Relaxed structures: GaAs/In0.1875Ga0.8125As0.25P0.75 on GaAs(001)

Each layer is strained to the substrate's lattice, and an alloy is one quasirandom cell.

A superlattice of the two layers (As30Ga43In5P18), relaxed in r2SCAN:
96
Lattice="7.9917 0 0 0 7.9917 0 0 0 33.4362" pbc="T T T"
Ga 3.974 0.026 0.689
Ga 0.01 4.014 0.744
Ga 3.986 3.978 0.745
Ga 0.022 7.975 0.724
As 2.006 0.021 2.144
As 5.993 3.999 2.137
As 5.986 7.991 2.101
As 1.998 3.977 2.161
Ga 5.995 1.992 3.531
Ga 2.006 5.997 3.538
Ga 5.985 6.002 3.535
Ga 1.996 1.996 3.572
As 7.99 5.999 4.941
As 4.005 1.997 4.958
As 7.982 1.995 4.959
As 3.997 5.997 4.957
Ga 3.998 0.001 6.369
Ga 3.999 3.997 6.367
Ga 7.988 4.001 6.359
Ga 7.989 7.989 6.362
As 1.994 0.001 7.768
As 5.997 -0.001 7.773
As 1.996 3.996 7.771
As 5.996 3.998 7.777
Ga 1.995 1.995 9.181
Ga 5.998 1.995 9.184
Ga 1.995 5.998 9.179
Ga 5.997 5.997 9.182
As 0.002 1.996 10.601
As 3.995 1.986 10.587
As 0 5.996 10.596
As 3.997 6.006 10.581
Ga 0.002 3.999 12.007
Ga 3.995 4 11.965
Ga 3.999 7.988 12.017
Ga 7.99 7.989 12.015
As 2.02 4.007 13.391
As 5.972 3.997 13.386
As 1.997 7.981 13.426
As 5.997 7.988 13.44
Ga 2.016 2.012 14.795
Ga 5.975 2.023 14.823
Ga 2.012 5.979 14.842
Ga 5.983 5.966 14.83
As 3.979 1.997 16.245
As 0.015 2.095 16.169
As 7.988 5.893 16.221
As 4.004 5.994 16.273
Ga 4.012 0.012 17.681
In 7.969 0.023 17.694
Ga 0.022 3.967 17.717
Ga 3.984 3.983 17.673
P 5.97 3.904 18.97
P 5.884 0.098 19.092
P 2.035 3.992 19.061
As 2.095 7.98 19.181
Ga 5.903 2.04 20.426
In 5.961 5.958 20.447
Ga 2.076 2.071 20.473
Ga 2.043 5.906 20.497
As 7.977 2.097 21.756
P 0.091 5.886 21.816
P 4 2.021 21.875
P 3.916 5.977 21.928
Ga 3.98 0 23.223
Ga 0.012 4.029 23.243
Ga 3.99 3.998 23.216
In 0.016 7.959 23.237
P 5.975 4.019 24.529
P 2.022 4.003 24.552
P 5.893 7.968 24.635
P 2.1 7.978 24.66
Ga 2.036 2.028 25.866
Ga 5.952 2.037 25.854
Ga 5.953 5.95 25.938
Ga 2.04 5.955 25.949
As 0.004 2.093 27.185
P 7.987 5.893 27.209
As 3.987 2.026 27.313
P 4.004 5.967 27.326
Ga 4.016 7.951 28.65
In 7.968 7.963 28.649
Ga 0.013 4.024 28.669
Ga 3.985 4.039 28.712
P 5.998 3.935 29.975
P 5.888 0.074 30.054
P 1.997 4.026 30.056
As 2.093 7.967 30.138
Ga 5.929 2.026 31.377
Ga 2.055 2.065 31.418
Ga 2.012 5.932 31.502
In 5.979 5.978 31.464
P 4 2.036 32.789
As 7.982 2.007 32.755
P 0.088 5.986 32.873
P 3.906 5.969 32.902
